Relaxed surfaces of PtSb (P63/mmc)

Miller indices refer to the conventional cell with roughly a = 4.2 Å, c = 5.5 Å. A slab's termination, or an adsorbate's site, needn't be the most stable one. Unless it was free, the lattice is the bulk crystal's, which may come from another functional.

A (10-11) slab (20 Pt and 20 Sb atoms), relaxed in r2SCAN:
40
Lattice="6.9298 0 0 -2.5198 7.9685 0 0 0 29.419" pbc="T T F"
Pt 4.064 7.851 7.859
Sb 1.675 7.111 8.235
Sb 3.109 3.182 8.388
Pt 0.791 4.635 8.831
Pt 2.079 0.66 8.859
Sb -0.185 2.208 8.899
Sb -1.487 5.968 8.858
Pt 4.36 1.472 10.165
Pt 3.126 5.294 10.195
Sb 2.074 0.663 11.501
Sb 0.811 4.638 11.522
Pt -0.272 2.083 11.642
Pt -1.535 6.115 11.605
Sb 2.973 7.516 11.834
Sb 4.272 3.547 11.93
Pt 1.898 2.787 13.259
Pt 0.61 6.773 13.264
Sb -0.493 2.031 14.417
Sb -1.755 6.021 14.41
Pt 2.85 7.465 14.649
Pt 4.08 3.491 14.77
Sb 3.013 0.957 15.002
Sb 1.756 4.936 15.009
Pt 0.623 0.201 16.16
Pt -0.609 4.184 16.155
Sb 2.659 7.41 17.489
Sb 3.957 3.441 17.585
Pt 2.793 0.906 17.777
Pt 1.536 4.842 17.814
Sb 0.447 2.326 17.918
Sb -0.81 6.318 17.897
Pt 3.805 5.663 19.224
Pt 5.09 1.516 19.254
Sb 2.705 0.78 20.52
Pt 0.441 2.328 20.56
Sb 1.488 4.988 20.561
Pt -0.79 6.322 20.588
Sb 3.822 7.775 21.031
Sb 5.256 3.845 21.184
Pt 2.867 3.106 21.56
